Relaxed structures: Sc3Ru2Al

In Sc3Ru2Al, every Al atom was replaced by Cd or Tl. Each began in the structure of Sc3Ru2Al, and the atoms and the lattice relaxed within its symmetry.

Sc3Ru2Al (P4/mmm), relaxed in SG4 (VASP):
{"group": "P4/mmm", "cell": {"a": 3.24, "c": 9.748}, "sites": [["Al", "1d", 0.5, 0.5, 0.5], ["Ru", "2h", 0.5, 0.5, 0.165], ["Sc", "1a", 0, 0, 0], ["Sc", "2g", 0, 0, 0.3122]]}

Sc3Ru2Cd (P4/mmm), relaxed in PBEsol (our DFT code):
{"group": "P4/mmm", "cell": {"a": 3.219, "c": 10.235}, "sites": [["Cd", "1d", 0.5, 0.5, 0.5], ["Ru", "2h", 0.5, 0.5, 0.1573], ["Sc", "1a", 0, 0, 0], ["Sc", "2g", 0, 0, 0.2989]]}

Sc3Ru2Cd (P4/mmm), relaxed in SG4 (VASP):
{"group": "P4/mmm", "cell": {"a": 3.227, "c": 10.246}, "sites": [["Cd", "1d", 0.5, 0.5, 0.5], ["Ru", "2h", 0.5, 0.5, 0.1572], ["Sc", "1a", 0, 0, 0], ["Sc", "2g", 0, 0, 0.2991]]}

Sc3Ru2Cd (P4/mmm), relaxed in HSE06 (our DFT code):
{"group": "P4/mmm", "cell": {"a": 3.244, "c": 10.477}, "sites": [["Cd", "1d", 0.5, 0.5, 0.5], ["Ru", "2h", 0.5, 0.5, 0.1557], ["Sc", "1a", 0, 0, 0], ["Sc", "2g", 0, 0, 0.2921]]}

Sc3Ru2Tl (P4/mmm), relaxed in PBEsol (our DFT code):
{"group": "P4/mmm", "cell": {"a": 3.248, "c": 10.23}, "sites": [["Ru", "2h", 0.5, 0.5, 0.1562], ["Sc", "1a", 0, 0, 0], ["Sc", "2g", 0, 0, 0.2968], ["Tl", "1d", 0.5, 0.5, 0.5]]}

Sc3Ru2Tl (P4/mmm), relaxed in SG4 (VASP):
{"group": "P4/mmm", "cell": {"a": 3.255, "c": 10.224}, "sites": [["Ru", "2h", 0.5, 0.5, 0.1564], ["Sc", "1a", 0, 0, 0], ["Sc", "2g", 0, 0, 0.2975], ["Tl", "1d", 0.5, 0.5, 0.5]]}

Sc3Ru2Tl (P4/mmm), relaxed in HSE06 (our DFT code):
{"group": "P4/mmm", "cell": {"a": 3.293, "c": 10.208}, "sites": [["Ru", "2h", 0.5, 0.5, 0.1584], ["Sc", "1a", 0, 0, 0], ["Sc", "2g", 0, 0, 0.2954], ["Tl", "1d", 0.5, 0.5, 0.5]]}

Sc3Ru2Tl (P4/mmm), held on the lattice of Sc3Ru2Al, relaxed in r2SCAN (our DFT code):
{"group": "P4/mmm", "cell": {"a": 3.263, "c": 9.8}, "sites": [["Ru", "2h", 0.5, 0.5, 0.1596], ["Sc", "1a", 0, 0, 0], ["Sc", "2g", 0, 0, 0.3028], ["Tl", "1d", 0.5, 0.5, 0.5]]}

Sc3Ru2Tl (P4/mmm), held on the lattice of Sc3Ru2Al, relaxed in PBEsol (our DFT code):
{"group": "P4/mmm", "cell": {"a": 3.232, "c": 9.743}, "sites": [["Ru", "2h", 0.5, 0.5, 0.1591], ["Sc", "1a", 0, 0, 0], ["Sc", "2g", 0, 0, 0.3029], ["Tl", "1d", 0.5, 0.5, 0.5]]}

Sc3Ru2Tl (P4/mmm), held on the lattice of Sc3Ru2Al, relaxed in SG4 (VASP):
{"group": "P4/mmm", "cell": {"a": 3.24, "c": 9.749}, "sites": [["Ru", "2h", 0.5, 0.5, 0.1592], ["Sc", "1a", 0, 0, 0], ["Sc", "2g", 0, 0, 0.3033], ["Tl", "1d", 0.5, 0.5, 0.5]]}

Sc3Ru2Tl (P4/mmm), held on the lattice of Sc3Ru2Al, relaxed in HSE06 (our DFT code):
{"group": "P4/mmm", "cell": {"a": 3.267, "c": 9.748}, "sites": [["Ru", "2h", 0.5, 0.5, 0.1611], ["Sc", "1a", 0, 0, 0], ["Sc", "2g", 0, 0, 0.3012], ["Tl", "1d", 0.5, 0.5, 0.5]]}
